Relaxed structures from a DFT study of one Ru atom on free-standing monolayer 1H-MoS2 with one S vacancy in the upper face, at 2% biaxial tension

They can include metastable forms and reference structures, such as a clean host or a free molecule. Learned potentials proposed many of the starting structures, and made any amorphous part.

A slab (Mo27RuS53), relaxed in r2SCAN+rVV10:
81
Lattice="14.5613 8.407 0 -14.5613 8.407 0 0 0 17" pbc="T T F"
S -1.645 2.805 6.835
S 1.603 2.796 6.836
S -11.328 8.38 6.836
S 11.283 8.382 6.832
S -1.651 13.971 6.832
S 1.616 13.971 6.835
S -0.022 16.79 6.801
S -6.485 5.582 6.897
S -3.258 5.588 6.892
S -0.018 5.601 6.879
S 3.217 5.583 6.893
S 6.443 5.58 6.896
S -8.108 8.385 6.893
S -4.873 8.386 6.902
S -1.639 8.391 6.897
S 1.601 8.391 6.897
S 4.835 8.384 6.903
S 8.068 8.387 6.893
S -9.73 11.186 6.89
S -6.498 11.181 6.896
S -3.254 11.185 6.894
S -0.02 11.187 6.888
S 3.22 11.182 6.892
S 6.457 11.182 6.897
S 9.687 11.187 6.888
S -4.895 13.977 6.872
S 4.851 13.981 6.88
Mo -12.975 9.311 8.333
Mo 12.936 9.309 8.324
Mo -0.022 14.938 8.324
Mo -3.248 3.708 8.414
Mo -0.021 3.707 8.387
Mo 3.205 3.703 8.417
Mo -8.109 6.516 8.427
Mo -4.87 6.516 8.436
Mo -1.636 6.518 8.427
Mo 1.598 6.517 8.427
Mo 4.83 6.513 8.436
Mo 8.069 6.515 8.424
Mo -9.742 9.315 8.417
Mo -6.496 9.317 8.436
Mo -3.254 9.324 8.437
Mo -0.019 9.324 8.433
Mo 3.217 9.322 8.436
Mo 6.456 9.317 8.437
Mo 9.702 9.316 8.416
Mo -8.115 12.118 8.431
Mo -4.876 12.121 8.424
Mo -1.632 12.136 8.417
Mo 1.597 12.13 8.414
Mo 4.836 12.121 8.427
Mo 8.075 12.119 8.433
Mo -3.256 14.924 8.382
Mo 3.21 14.926 8.387
S -1.595 2.72 9.913
S 1.55 2.713 9.922
S -0.019 5.563 9.948
S -11.425 8.377 9.922
S 11.392 8.369 9.916
S -4.86 13.997 9.945
S 4.818 13.999 9.948
S -1.608 14.073 9.917
S 1.568 14.056 9.913
S -6.492 5.582 9.969
S -3.246 5.57 9.963
S 3.206 5.567 9.964
S 6.453 5.58 9.968
S -8.128 8.384 9.964
S -4.873 8.386 9.973
S -1.635 8.385 9.969
S 1.597 8.385 9.969
S 4.835 8.384 9.973
S 8.089 8.382 9.963
S -9.743 11.178 9.959
S -6.493 11.189 9.968
S -3.248 11.205 9.963
S -0.019 11.204 9.959
S 3.21 11.202 9.963
S 6.453 11.189 9.969
S 9.703 11.179 9.959
Ru -0.059 16.771 10.199

A slab (Mo27RuS53), relaxed in r2SCAN+rVV10:
81
Lattice="14.5613 8.407 0 -14.5613 8.407 0 0 0 17" pbc="T T F"
S -0.001 0.024 6.801
S -1.628 2.845 6.832
S 1.626 2.845 6.832
S -11.301 8.422 6.835
S 11.299 8.422 6.835
S -1.631 14.021 6.835
S 1.629 14.021 6.835
S -4.855 2.824 6.888
S 4.853 2.824 6.888
S -9.693 5.616 6.88
S -6.466 5.624 6.897
S -3.239 5.627 6.893
S 3.237 5.627 6.893
S 6.464 5.625 6.897
S 9.691 5.616 6.88
S -0.001 5.651 6.872
S -8.084 8.428 6.892
S -4.853 8.428 6.903
S -1.621 8.437 6.896
S 1.619 8.437 6.896
S 4.851 8.428 6.903
S 8.082 8.428 6.892
S -6.477 11.226 6.897
S -3.237 11.23 6.893
S -0.001 11.233 6.889
S 3.235 11.23 6.893
S 6.475 11.226 6.897
Mo -1.605 0.95 8.324
Mo 1.603 0.95 8.324
Mo -0.001 14.981 8.333
Mo -3.227 3.747 8.417
Mo 3.225 3.747 8.417
Mo -6.468 3.755 8.432
Mo -0.001 3.758 8.382
Mo 6.466 3.755 8.432
Mo -11.332 6.564 8.387
Mo -8.09 6.559 8.427
Mo -4.851 6.557 8.437
Mo -1.618 6.562 8.424
Mo 1.616 6.562 8.424
Mo 4.849 6.557 8.437
Mo 8.088 6.559 8.427
Mo 11.33 6.564 8.387
Mo -9.717 9.359 8.414
Mo -6.475 9.361 8.436
Mo -3.236 9.368 8.436
Mo -0.001 9.369 8.432
Mo 3.233 9.368 8.436
Mo 6.473 9.361 8.436
Mo 9.715 9.359 8.414
Mo -4.856 12.165 8.427
Mo -1.615 12.179 8.417
Mo 1.612 12.18 8.417
Mo 4.853 12.165 8.427
S -1.562 2.756 9.916
S 1.56 2.756 9.916
S -9.725 5.635 9.948
S -0.001 5.61 9.945
S 9.723 5.635 9.948
S -11.399 8.421 9.913
S 11.397 8.421 9.913
S -1.585 14.107 9.922
S 1.583 14.107 9.922
S -4.84 2.814 9.958
S 4.838 2.815 9.958
S -6.473 5.624 9.969
S -3.225 5.611 9.963
S 3.223 5.611 9.963
S 6.471 5.624 9.969
S -8.106 8.427 9.963
S -4.853 8.428 9.973
S -1.617 8.429 9.968
S 1.614 8.429 9.968
S 4.851 8.428 9.973
S 8.104 8.427 9.963
S -6.474 11.232 9.969
S -3.229 11.248 9.964
S -0.001 11.248 9.959
S 3.227 11.248 9.964
S 6.471 11.232 9.969
Ru -0.001 0.065 10.199

A slab (Mo27RuS53), relaxed in r2SCAN+rVV10:
81
Lattice="14.5613 8.407 0 -14.5613 8.407 0 0 0 17" pbc="T T F"
Ru -12.881 9.374 6.32
S 1.613 2.926 7.445
S -11.213 8.336 7.431
S -1.656 2.795 7.537
S 11.318 8.434 7.546
S 14.507 8.374 7.479
S -1.599 13.99 7.545
S 1.593 13.98 7.535
S 4.865 2.81 7.563
S -6.471 5.598 7.602
S -3.249 5.607 7.6
S -0.025 5.63 7.58
S 3.243 5.627 7.586
S 6.475 5.613 7.596
S 9.711 5.607 7.585
S -8.068 8.403 7.586
S -4.851 8.406 7.608
S -1.628 8.413 7.606
S 1.613 8.412 7.602
S 4.855 8.412 7.608
S 8.089 8.411 7.6
S -6.464 11.208 7.595
S -3.235 11.206 7.6
S -0.008 11.197 7.598
S 3.232 11.198 7.599
S 6.472 11.199 7.606
S 9.694 11.209 7.599
S 4.862 13.978 7.58
Mo -1.597 0.927 9.045
Mo 1.589 0.924 8.954
Mo 0.004 14.964 9.043
Mo -3.241 3.725 9.121
Mo -0.042 3.717 9.069
Mo 3.246 3.73 9.093
Mo 6.471 3.736 9.119
Mo -8.099 6.535 9.121
Mo -4.859 6.535 9.143
Mo -1.629 6.54 9.135
Mo 1.611 6.534 9.122
Mo 4.854 6.541 9.136
Mo 8.098 6.542 9.13
Mo 11.359 6.558 9.087
Mo -6.472 9.34 9.136
Mo -3.239 9.346 9.146
Mo -0.007 9.34 9.142
Mo 3.231 9.34 9.143
Mo 6.475 9.338 9.146
Mo 9.718 9.34 9.127
Mo -9.712 9.354 9.091
Mo -4.847 12.15 9.13
Mo 1.605 12.144 9.121
Mo 4.849 12.134 9.135
Mo 8.086 12.139 9.142
Mo -1.615 12.152 9.127
Mo 3.195 14.92 9.068
S 1.567 2.709 10.545
S -11.438 8.412 10.541
S -1.583 2.739 10.621
S 4.835 2.792 10.641
S -0.007 5.571 10.642
S 9.743 5.625 10.647
S 11.41 8.405 10.625
S 4.819 14.024 10.642
S -1.578 14.084 10.624
S 1.579 14.072 10.62
S -6.487 5.606 10.672
S -3.236 5.589 10.672
S 3.223 5.583 10.653
S 6.477 5.6 10.665
S -8.119 8.407 10.652
S -4.86 8.407 10.68
S -1.623 8.404 10.68
S 1.611 8.394 10.673
S 4.851 8.403 10.68
S 8.108 8.401 10.673
S -6.475 11.216 10.665
S -3.233 11.228 10.673
S -0.004 11.219 10.67
S 3.222 11.218 10.672
S 6.467 11.208 10.68
S 9.714 11.202 10.671

A slab (Mo27RuS53, net moment 4 μB), relaxed in r2SCAN+rVV10:
81
Lattice="14.5613 8.407 0 -14.5613 8.407 0 0 0 17" pbc="T T F"
Ru 12.942 7.471 6.465
S -1.645 2.877 7.329
S 11.167 8.52 7.277
S -1.596 13.817 7.275
S 1.671 13.95 7.328
S 0.12 0.07 7.408
S 4.866 2.81 7.441
S -4.895 2.853 7.433
S 1.665 2.857 7.369
S -9.687 5.596 7.432
S -3.248 5.627 7.443
S 0.002 5.628 7.432
S 3.245 5.622 7.445
S 6.453 5.604 7.437
S 9.66 5.578 7.375
S -11.256 8.422 7.369
S -8.071 8.407 7.445
S 8.035 8.425 7.425
S -6.483 11.194 7.437
S -3.248 11.155 7.424
S 0.022 11.15 7.433
S 3.249 11.188 7.443
S -6.477 5.617 7.456
S -4.857 8.396 7.458
S -1.618 8.396 7.454
S 1.625 8.397 7.456
S 4.842 8.41 7.458
S 6.462 11.216 7.454
Mo -1.635 1.004 8.772
Mo 11.321 6.538 8.826
Mo 0.055 14.897 8.77
Mo 1.702 0.983 8.868
Mo -0.002 3.722 8.917
Mo 8.082 6.542 8.948
Mo 9.657 9.378 8.946
Mo -4.856 12.136 8.947
Mo -1.612 12.083 8.946
Mo 3.222 14.952 8.917
Mo -3.236 3.747 8.953
Mo 3.24 3.749 8.967
Mo 6.475 3.739 8.978
Mo -6.487 3.754 8.991
Mo -8.093 6.547 8.986
Mo -4.859 6.538 8.998
Mo -1.621 6.533 8.983
Mo 1.623 6.533 8.986
Mo 4.853 6.542 8.991
Mo -9.695 9.34 8.967
Mo -6.47 9.34 8.991
Mo -3.239 9.327 8.99
Mo 0.007 9.32 8.991
Mo 3.232 9.338 8.998
Mo 6.457 9.346 8.99
Mo 1.627 12.139 8.953
Mo 4.847 12.145 8.984
S 11.4 8.409 10.341
S -1.578 14.078 10.34
S -1.582 2.728 10.437
S 9.752 5.63 10.434
S 1.572 14.08 10.437
S -4.848 2.811 10.504
S 1.586 2.764 10.464
S 4.852 2.802 10.508
S -9.744 5.625 10.495
S -6.485 5.613 10.534
S -3.23 5.585 10.52
S -0.002 5.563 10.495
S 3.236 5.596 10.525
S 6.489 5.609 10.511
S -11.375 8.4 10.464
S -8.097 8.412 10.525
S -4.856 8.405 10.535
S -1.617 8.393 10.529
S 1.618 8.392 10.534
S 4.851 8.407 10.535
S 8.094 8.401 10.503
S -6.459 11.223 10.511
S -3.239 11.217 10.503
S 0.009 11.211 10.503
S 3.222 11.224 10.52
S 6.46 11.218 10.529

A slab (Mo27RuS53, net moment 2 μB), relaxed in r2SCAN+rVV10:
81
Lattice="14.5613 8.407 0 -14.5613 8.407 0 0 0 17" pbc="T T F"
Ru 0.033 1.787 6.242
S 1.641 2.821 7.612
S -1.639 2.862 7.581
S -11.326 8.419 7.614
S 11.294 8.394 7.603
S 1.651 13.948 7.592
S -1.647 13.966 7.616
S -0.025 16.743 7.644
S -9.697 5.598 7.655
S -6.479 5.615 7.67
S -3.257 5.642 7.66
S 0.002 5.638 7.652
S 3.252 5.621 7.673
S 6.475 5.605 7.683
S -8.097 8.415 7.674
S -4.867 8.42 7.682
S -1.625 8.419 7.675
S 1.625 8.412 7.676
S 4.863 8.405 7.683
S 8.085 8.405 7.67
S -9.688 11.213 7.673
S -6.474 11.21 7.683
S -3.247 11.2 7.674
S 0 11.195 7.668
S 3.25 11.188 7.667
S 6.47 11.204 7.672
S 9.682 11.217 7.655
S -4.864 14.003 7.667
Mo -1.632 0.974 9.075
Mo -12.968 9.311 9.12
Mo 0.042 14.869 9.082
Mo -6.478 3.742 9.202
Mo -0.004 3.75 9.164
Mo 3.255 3.741 9.191
Mo 6.474 3.736 9.219
Mo -3.258 3.758 9.17
Mo -8.099 6.544 9.204
Mo -1.624 6.546 9.199
Mo 1.621 6.542 9.204
Mo 4.859 6.54 9.22
Mo 8.096 6.54 9.211
Mo -4.865 6.55 9.211
Mo -9.731 9.342 9.198
Mo -6.485 9.345 9.221
Mo -3.243 9.345 9.218
Mo 0.002 9.339 9.21
Mo 3.243 9.338 9.217
Mo 6.479 9.342 9.215
Mo 9.718 9.345 9.183
Mo -4.854 12.144 9.214
Mo -1.62 12.138 9.194
Mo 1.632 12.134 9.189
Mo 4.853 12.141 9.203
Mo -3.226 14.948 9.172
Mo 3.219 14.95 9.158
S 1.576 2.745 10.676
S -4.844 2.807 10.723
S -1.597 2.773 10.674
S 4.842 2.798 10.744
S -9.735 5.619 10.721
S -6.483 5.608 10.744
S -3.242 5.6 10.734
S -0.003 5.59 10.723
S 3.233 5.594 10.746
S 9.732 5.619 10.735
S -11.425 8.396 10.698
S -8.121 8.407 10.746
S -1.619 8.405 10.747
S 1.619 8.404 10.749
S 8.117 8.413 10.742
S 11.415 8.426 10.677
S 0.005 11.218 10.734
S 3.238 11.214 10.745
S 6.472 11.216 10.746
S 1.605 14.048 10.7
S -1.568 14.058 10.687
S 6.48 5.607 10.755
S -4.864 8.411 10.756
S 4.863 8.408 10.757
S -6.472 11.213 10.758
S -3.23 11.22 10.75

A slab (Mo27RuS53), relaxed in r2SCAN+rVV10:
81
Lattice="14.5613 8.407 0 -14.5613 8.407 0 0 0 17" pbc="T T F"
S 0.001 0 6.801
S -1.624 2.818 6.834
S 1.625 2.826 6.835
S -11.303 8.404 6.833
S 11.304 8.402 6.834
S -1.638 13.994 6.834
S 1.629 13.996 6.832
S -4.853 2.802 6.889
S 4.853 2.803 6.887
S -9.689 5.593 6.874
S -6.465 5.602 6.896
S -3.238 5.604 6.894
S -0.003 5.624 6.878
S 3.237 5.61 6.892
S 6.464 5.604 6.896
S 9.689 5.596 6.879
S -8.088 8.408 6.892
S -4.855 8.405 6.902
S -1.621 8.413 6.896
S 1.618 8.414 6.896
S 4.852 8.409 6.902
S 8.085 8.407 6.892
S -6.478 11.204 6.896
S -3.241 11.204 6.891
S -0.001 11.21 6.888
S 3.233 11.208 6.894
S 6.476 11.204 6.896
Mo 1.603 0.925 8.325
Mo 12.953 9.333 8.331
Mo -0.001 14.959 8.325
Mo -6.468 3.733 8.432
Mo -3.226 3.724 8.418
Mo 0 3.731 8.386
Mo 3.227 3.73 8.414
Mo 6.466 3.734 8.432
Mo -11.328 6.541 8.384
Mo -8.09 6.537 8.425
Mo -4.851 6.534 8.436
Mo -1.619 6.539 8.426
Mo 1.615 6.54 8.426
Mo 4.849 6.538 8.436
Mo 8.087 6.538 8.427
Mo 11.33 6.542 8.386
Mo -9.721 9.338 8.415
Mo -6.477 9.339 8.436
Mo -3.238 9.344 8.435
Mo -0.002 9.347 8.432
Mo 3.233 9.347 8.436
Mo 6.474 9.34 8.436
Mo 9.718 9.337 8.416
Mo -4.857 12.143 8.426
Mo 4.854 12.144 8.425
Mo -1.618 12.153 8.414
Mo 1.611 12.16 8.417
S -1.568 2.733 9.922
S 1.572 2.743 9.913
S -9.723 5.613 9.945
S -0.002 5.587 9.947
S 9.722 5.614 9.947
S -11.409 8.393 9.915
S 11.401 8.4 9.919
S -1.589 14.077 9.914
S 1.584 14.097 9.919
S 4.838 2.794 9.958
S -6.474 5.602 9.968
S -3.226 5.588 9.964
S 3.225 5.592 9.963
S 6.471 5.603 9.968
S -8.109 8.404 9.962
S -4.855 8.405 9.972
S -1.618 8.407 9.968
S 1.614 8.407 9.969
S 4.852 8.408 9.972
S 8.105 8.405 9.963
S -6.474 11.21 9.968
S -3.231 11.224 9.963
S -0.003 11.227 9.958
S 3.226 11.228 9.963
S 6.471 11.211 9.968
S 9.721 11.2 9.958
Ru -14.527 8.401 10.199

A slab (Mo27RuS53, net moment 2 μB), relaxed in r2SCAN+rVV10:
81
Lattice="14.5613 8.407 0 -14.5613 8.407 0 0 0 17" pbc="T T F"
S -0.476 16.402 6.633
S 1.722 3.402 6.754
S -1.626 2.824 6.872
S 11.106 8.336 6.926
S -0.019 5.826 7.022
S -1.674 13.867 7.046
S -6.473 5.603 7.127
S -3.243 5.632 7.073
S 3.298 5.728 7.132
S -4.851 8.406 7.144
S 8.023 8.389 7.119
S -1.627 8.465 7.143
S -9.681 11.2 7.147
S -3.257 11.183 7.149
S 6.465 11.2 7.143
S 9.671 11.204 7.06
S -4.917 13.956 7.098
S 1.625 13.976 7.111
Ru 0.675 1.45 7.151
S 6.459 5.601 7.154
S -11.328 8.393 7.223
S -8.08 8.399 7.165
S 4.848 8.44 7.171
S 1.63 8.475 7.155
S -6.478 11.19 7.151
S 0.004 11.208 7.162
S 3.236 11.217 7.171
S 4.872 13.987 7.155
Mo 12.815 9.164 8.278
Mo 0.033 3.895 8.396
Mo -3.214 3.704 8.529
Mo -0.088 14.918 8.504
Mo -6.455 3.725 8.648
Mo 3.275 3.815 8.614
Mo -1.626 6.569 8.632
Mo 9.685 9.321 8.595
Mo -3.264 14.92 8.56
Mo -8.073 6.521 8.688
Mo -4.841 6.521 8.654
Mo 8.081 6.532 8.667
Mo 1.617 6.595 8.653
Mo 4.872 6.578 8.705
Mo -9.684 9.333 8.715
Mo -6.457 9.328 8.691
Mo -3.247 9.341 8.694
Mo 6.472 9.347 8.693
Mo -0.003 9.361 8.7
Mo 3.237 9.368 8.716
Mo -8.084 12.137 8.689
Mo -4.866 12.129 8.679
Mo -1.639 12.119 8.679
Mo 4.869 12.132 8.697
Mo 1.608 12.157 8.694
Mo 3.253 14.912 8.694
Mo -12.835 9.139 8.869
S -1.504 2.649 9.878
S 1.581 2.829 10.037
S 11.413 8.393 10.047
S -4.78 2.784 10.125
S -3.203 5.524 10.137
S -0.011 5.581 10.124
S -1.623 14.089 10.13
S 4.834 2.831 10.208
S -6.439 5.578 10.201
S 3.228 5.627 10.201
S 6.488 5.605 10.227
S 9.732 5.619 10.175
S -8.052 8.393 10.23
S -4.844 8.37 10.221
S -1.627 8.395 10.217
S 1.611 8.418 10.236
S 8.122 8.408 10.195
S -6.47 11.201 10.228
S -3.252 11.213 10.232
S -0.011 11.227 10.237
S 3.233 11.241 10.246
S 6.512 11.212 10.221
S 4.875 13.979 10.229
S 1.523 14.103 10.162
S 4.864 8.432 10.253
S -11.154 8.28 10.367

A slab (Mo27RuS53, net moment 2 μB), relaxed in r2SCAN+rVV10:
81
Lattice="14.5613 8.407 0 -14.5613 8.407 0 0 0 17" pbc="T T F"
S 1.601 2.985 6.847
S -0.055 0.236 6.881
S -1.689 2.953 6.875
S 1.902 13.887 6.931
S 5.106 13.861 6.932
S 9.513 5.508 6.964
S -6.396 5.583 7.012
S 3.209 5.642 6.989
S 6.385 5.551 7.013
S -3.249 5.666 6.99
S -0.034 5.715 6.958
S -11.419 8.304 7.026
S -8.136 8.378 7.028
S -4.893 8.422 7.022
S 1.604 8.447 6.998
S 4.861 8.376 7.007
S 8.072 8.357 7.007
S 11.245 8.376 6.992
S -1.651 8.471 7.002
S -9.772 11.15 7.012
S 3.313 11.148 7.009
S 6.552 11.124 7.008
S -6.56 11.157 7.022
S -3.305 11.208 7.024
S 9.711 11.197 6.996
S -0.011 11.256 7.008
S -1.804 13.989 7.002
Mo -1.637 1.161 8.408
Mo 1.513 1.255 8.407
Mo -3.246 3.786 8.516
Mo -0.044 3.829 8.459
Mo 3.183 3.767 8.515
Mo 11.048 6.403 8.532
Mo 4.809 6.524 8.548
Mo 7.996 6.482 8.55
Mo -1.637 6.6 8.525
Mo 1.588 6.578 8.522
Mo -9.79 9.284 8.548
Mo 3.258 9.312 8.543
Mo 9.684 9.33 8.532
Mo -0.019 9.385 8.536
Mo -1.676 12.148 8.539
Mo 1.686 12.081 8.525
Mo 4.978 12.061 8.548
Mo 3.604 14.685 8.524
Ru -0.991 15.487 8.527
Mo 1.247 15.515 8.488
Mo 6.385 3.687 8.557
Mo -8.004 6.484 8.554
Mo -4.835 6.556 8.554
Mo -6.53 9.312 8.566
Mo 6.489 9.28 8.554
Mo -3.281 9.359 8.556
Mo -4.965 12.108 8.56
Mo 8.137 12.112 8.551
S -1.602 2.862 10.037
S -0.032 5.656 10.045
S -11.606 8.33 9.974
S 11.39 8.41 9.973
S 4.752 2.748 10.073
S -4.818 2.785 10.077
S 1.509 2.905 10.063
S 9.526 5.532 10.129
S -6.395 5.577 10.098
S -3.219 5.636 10.076
S 3.18 5.616 10.07
S 6.381 5.558 10.094
S -8.158 8.371 10.09
S -4.883 8.414 10.1
S 1.596 8.43 10.069
S 4.851 8.374 10.094
S 8.097 8.36 10.089
S -1.634 8.451 10.077
S 6.551 11.128 10.097
S -6.563 11.164 10.104
S -3.289 11.217 10.087
S 3.294 11.156 10.071
S -0.001 11.26 10.06
S 1.877 13.907 10.099
S -1.835 14.03 10.103
S 5.079 13.874 10.153

A slab (Mo27RuS53, net moment 2 μB), relaxed in r2SCAN+rVV10:
81
Lattice="14.5613 8.407 0 -14.5613 8.407 0 0 0 17" pbc="T T F"
S -2.115 13.61 6.672
S -1.638 2.907 6.937
S 9.469 5.475 6.948
S 11.367 8.352 6.883
S 0.172 0.369 6.974
S 1.695 3.005 6.953
S -0.007 5.664 7.048
S 8.069 8.381 7.014
S -3.346 11.055 7.04
S 0.002 11.163 7.028
S 9.709 11.201 7.015
S 4.891 13.976 7.047
S -6.47 5.588 7.078
S -3.255 5.617 7.064
S 6.401 5.572 7.076
S 3.246 5.671 7.065
S -11.23 8.393 7.099
S -8.114 8.395 7.126
S -4.908 8.36 7.105
S -1.651 8.391 7.079
S 1.614 8.418 7.065
S 4.847 8.418 7.057
S -6.548 11.133 7.1
S -9.709 11.193 7.116
S 3.201 11.233 7.078
S 6.47 11.196 7.053
S 1.432 14.179 7.279
Ru -0.952 15.319 7.585
Mo -1.538 1.071 8.401
Mo -3.451 14.79 8.375
Mo 1.741 1.187 8.509
Mo 0.008 3.773 8.54
Mo 9.738 9.304 8.496
Mo -1.68 11.991 8.495
Mo -3.225 3.725 8.563
Mo 6.441 3.721 8.645
Mo 3.25 3.821 8.607
Mo -8.082 6.5 8.631
Mo -4.865 6.504 8.63
Mo -1.631 6.535 8.605
Mo 8.036 6.508 8.571
Mo 1.615 6.567 8.604
Mo 4.84 6.568 8.615
Mo -3.29 9.281 8.63
Mo -0.013 9.329 8.601
Mo 3.237 9.347 8.601
Mo 6.483 9.329 8.578
Mo -4.927 12.087 8.588
Mo 1.556 12.108 8.621
Mo 4.865 12.132 8.605
Mo 8.105 12.109 8.583
Mo -9.718 9.33 8.669
Mo -6.503 9.296 8.665
Mo 3.362 14.85 8.661
Mo 0.833 15.719 9.142
S -1.457 14.171 9.543
S 11.439 8.323 9.899
S -1.57 2.761 10.07
S 1.611 2.899 10.128
S -3.23 5.559 10.139
S -0.009 5.603 10.121
S 1.614 8.421 10.141
S 4.868 8.435 10.139
S 8.143 8.398 10.079
S 9.741 11.13 10.079
S -3.264 11.19 10.119
S -0.06 11.201 10.124
S 3.216 11.196 10.134
S 6.493 11.175 10.124
S -4.893 13.981 10.093
S 4.821 2.819 10.181
S -6.459 5.542 10.155
S 6.45 5.619 10.153
S 3.23 5.663 10.16
S -11.485 8.364 10.163
S -8.118 8.363 10.2
S -4.877 8.354 10.193
S -1.628 8.386 10.15
S -6.499 11.185 10.177
S 4.933 13.948 10.195
S 1.786 13.922 10.328

A slab (Mo27RuS53, net moment 2 μB), relaxed in r2SCAN+rVV10:
81
Lattice="14.5613 8.407 0 -14.5613 8.407 0 0 0 17" pbc="T T F"
S 0.118 0.615 6.635
S -2.086 13.617 6.756
S -1.668 3.022 6.929
S 11.302 8.399 6.876
S 1.715 2.919 7.047
S 9.505 5.506 7.024
S -4.868 2.832 7.063
S -6.468 5.61 7.147
S 6.417 5.58 7.145
S -3.254 5.666 7.122
S 0.016 5.682 7.1
S -11.291 8.414 7.111
S 4.855 8.401 7.147
S 8.062 8.395 7.077
S -3.313 11.089 7.133
S 0.02 11.186 7.147
S 6.472 11.207 7.13
Ru -0.926 15.504 7.149
S -9.676 5.596 7.157
S 3.248 5.632 7.151
S -8.097 8.399 7.173
S -4.886 8.391 7.173
S -1.623 8.414 7.156
S 1.631 8.418 7.152
S -9.705 11.203 7.164
S -6.526 11.16 7.157
S 3.248 11.2 7.167
S 1.632 14.014 7.221
Mo -1.529 1.129 8.282
Mo -3.358 14.833 8.399
Mo 1.598 1.02 8.504
Mo 9.746 9.333 8.533
Mo -3.23 3.761 8.599
Mo 0.008 3.768 8.562
Mo 8.059 6.526 8.635
Mo -1.667 12.065 8.614
Mo 6.452 3.725 8.703
Mo 3.247 3.762 8.68
Mo -11.288 6.535 8.694
Mo -8.073 6.526 8.7
Mo -4.859 6.531 8.696
Mo -1.617 6.545 8.669
Mo 4.848 6.544 8.696
Mo 1.623 6.552 8.681
Mo -9.725 9.339 8.696
Mo -6.495 9.322 8.718
Mo -3.261 9.301 8.706
Mo 0.007 9.335 8.69
Mo 3.254 9.331 8.693
Mo 6.492 9.335 8.657
Mo -4.904 12.112 8.655
Mo 1.636 12.123 8.715
Mo 4.876 12.134 8.69
Mo 8.107 12.13 8.652
Mo 0.229 14.95 8.862
S 11.516 8.38 9.881
S -1.562 2.73 10.05
S -1.658 14.026 10.035
S 1.549 2.763 10.13
S 9.722 5.622 10.127
S 8.175 8.414 10.14
S 9.76 11.15 10.129
S 4.832 2.799 10.239
S -9.67 5.598 10.231
S -6.455 5.565 10.224
S -3.221 5.572 10.198
S 0 5.571 10.177
S 3.224 5.612 10.234
S 6.476 5.614 10.219
S -11.454 8.438 10.163
S -8.12 8.389 10.248
S -1.611 8.388 10.229
S 1.626 8.405 10.23
S 4.89 8.412 10.224
S -6.485 11.206 10.238
S -3.259 11.2 10.202
S -0.036 11.208 10.209
S 3.265 11.18 10.231
S 6.509 11.19 10.204
S -4.871 8.382 10.255
S 1.81 13.924 10.365

A slab (Mo27RuS53, net moment 2 μB), relaxed in r2SCAN+rVV10:
81
Lattice="14.5613 8.407 0 -14.5613 8.407 0 0 0 17" pbc="T T F"
S 1.512 3.362 6.757
S -10.897 8.041 6.757
S 4.846 2.801 6.974
S 3.237 5.779 7.043
S -7.941 8.326 7.043
S -1.682 2.812 7.083
S -6.444 5.563 7.143
S 6.462 5.627 7.083
S 9.695 5.601 7.106
S -0.079 5.716 7.125
S -4.824 8.388 7.144
S 4.849 8.447 7.143
S 8.071 8.407 7.133
S 11.279 8.414 7.073
S 14.552 8.405 7.137
S 1.592 8.457 7.143
S -6.461 11.195 7.083
S -3.248 11.198 7.133
S -0.025 11.201 7.149
S 9.685 11.197 7.149
S 4.908 13.893 7.125
S -1.638 13.973 7.073
S 1.592 13.957 7.083
S -3.257 5.608 7.152
S -1.639 8.432 7.159
S 3.225 11.194 7.152
S 6.48 11.183 7.159
Ru 2.329 1.348 7.301
Mo 3.163 3.858 8.447
Mo -9.642 9.223 8.447
Mo 6.444 3.724 8.567
Mo -0.06 3.787 8.591
Mo -8.063 6.507 8.65
Mo 8.074 6.529 8.644
Mo 11.336 6.548 8.621
Mo 1.601 6.583 8.65
Mo 4.846 6.559 8.641
Mo -6.461 9.329 8.641
Mo 12.895 9.333 8.585
Mo -4.873 12.14 8.644
Mo -0.034 14.913 8.585
Mo 3.246 14.874 8.591
Mo -3.257 3.726 8.673
Mo -4.859 6.527 8.693
Mo -1.657 6.571 8.695
Mo 3.22 9.348 8.693
Mo 6.472 9.33 8.693
Mo 9.695 9.323 8.669
Mo -3.248 9.353 8.693
Mo -0.022 9.355 8.698
Mo -1.643 12.147 8.669
Mo 1.595 12.136 8.673
Mo 4.859 12.099 8.695
Mo 8.088 12.122 8.698
Mo 1.243 0.721 9.028
S 4.755 2.749 9.975
S 1.569 2.857 10.109
S 3.22 5.584 10.137
S -11.305 8.342 10.109
S -8.118 8.409 10.137
S -1.597 2.754 10.152
S -6.481 5.595 10.225
S -3.249 5.587 10.231
S -0.02 5.608 10.181
S 6.446 5.555 10.151
S 9.709 5.609 10.166
S -4.875 8.413 10.216
S -1.64 8.426 10.243
S 1.601 8.41 10.225
S 4.845 8.39 10.216
S 8.09 8.37 10.212
S 11.375 8.387 10.173
S -6.53 11.217 10.151
S -3.271 11.234 10.212
S -0.028 11.229 10.222
S 3.211 11.212 10.231
S 6.474 11.186 10.243
S 9.707 11.18 10.222
S 4.844 13.998 10.181
S -1.614 14.07 10.173
S 1.583 14.059 10.152
